Relaxed crystal structures

Y2Cu2Cd (P4/mbm), relaxed in r2SCAN:
{"group": "P4/mbm", "cell": {"a": 7.518, "c": 3.715}, "sites": [["Y", "4g", 0.175, 0.675, 0], ["Cu", "4h", 0.3815, 0.8815, 0.5], ["Cd", "2b", 0, 0, 0.5]]}

Y2Cu2In (Cmmm), relaxed in r2SCAN:
{"group": "Cmmm", "cell": {"a": 4.227, "b": 13.929, "c": 3.625}, "sites": [["Y", "4j", 0, 0.3668, 0.5], ["Cu", "4i", 0, 0.2018, 0], ["In", "2a", 0, 0, 0]]}

Y2MgZn2 (Cmmm), relaxed in PBE:
{"group": "Cmmm", "cell": {"a": 4.447, "b": 14.358, "c": 3.668}, "sites": [["Y", "4j", 0, 0.3706, 0.5], ["Zn", "4i", 0, 0.201, 0], ["Mg", "2a", 0, 0, 0]]}

Y2AlSi2 (Immm), relaxed in PBE:
{"group": "Immm", "cell": {"a": 4.081, "b": 5.731, "c": 8.733}, "sites": [["Y", "4j", 0.5, 0, 0.2897], ["Si", "4h", 0, 0.2105, 0.5], ["Al", "2a", 0, 0, 0]]}

Y2Cu2Al (Cmmm), relaxed in r2SCAN:
{"group": "Cmmm", "cell": {"a": 4.156, "b": 13.571, "c": 3.587}, "sites": [["Y", "4j", 0, 0.372, 0.5], ["Cu", "4i", 0, 0.1974, 0], ["Al", "2a", 0, 0, 0]]}

Y2MgNi2 (Cmmm), relaxed in PBE:
{"group": "Cmmm", "cell": {"a": 3.958, "b": 14.36, "c": 3.707}, "sites": [["Y", "4j", 0, 0.3587, 0.5], ["Ni", "4i", 0, 0.1995, 0], ["Mg", "2a", 0, 0, 0]]}

Y2Ag2Cd (I4/mmm), relaxed in PBE:
{"group": "I4/mmm", "cell": {"a": 3.742, "c": 16.792}, "sites": [["Y", "4e", 0, 0, 0.3885], ["Ag", "4e", 0, 0, 0.2061], ["Cd", "2a", 0, 0, 0]]}

Y2Ag2In (I4/mmm), relaxed in r2SCAN:
{"group": "I4/mmm", "cell": {"a": 3.733, "c": 16.666}, "sites": [["Y", "4e", 0, 0, 0.3881], ["Ag", "4e", 0, 0, 0.2077], ["In", "2a", 0, 0, 0]]}

Y2MgCd2 (I4/mmm), relaxed in PBE:
{"group": "I4/mmm", "cell": {"a": 3.827, "c": 17.499}, "sites": [["Y", "4e", 0, 0, 0.3968], ["Cd", "4e", 0, 0, 0.2044], ["Mg", "2a", 0, 0, 0]]}

Y2MgCu2 (Cmmm), relaxed in r2SCAN:
{"group": "Cmmm", "cell": {"a": 4.212, "b": 14.29, "c": 3.64}, "sites": [["Y", "4j", 0, 0.3623, 0.5], ["Cu", "4i", 0, 0.2008, 0], ["Mg", "2a", 0, 0, 0]]}
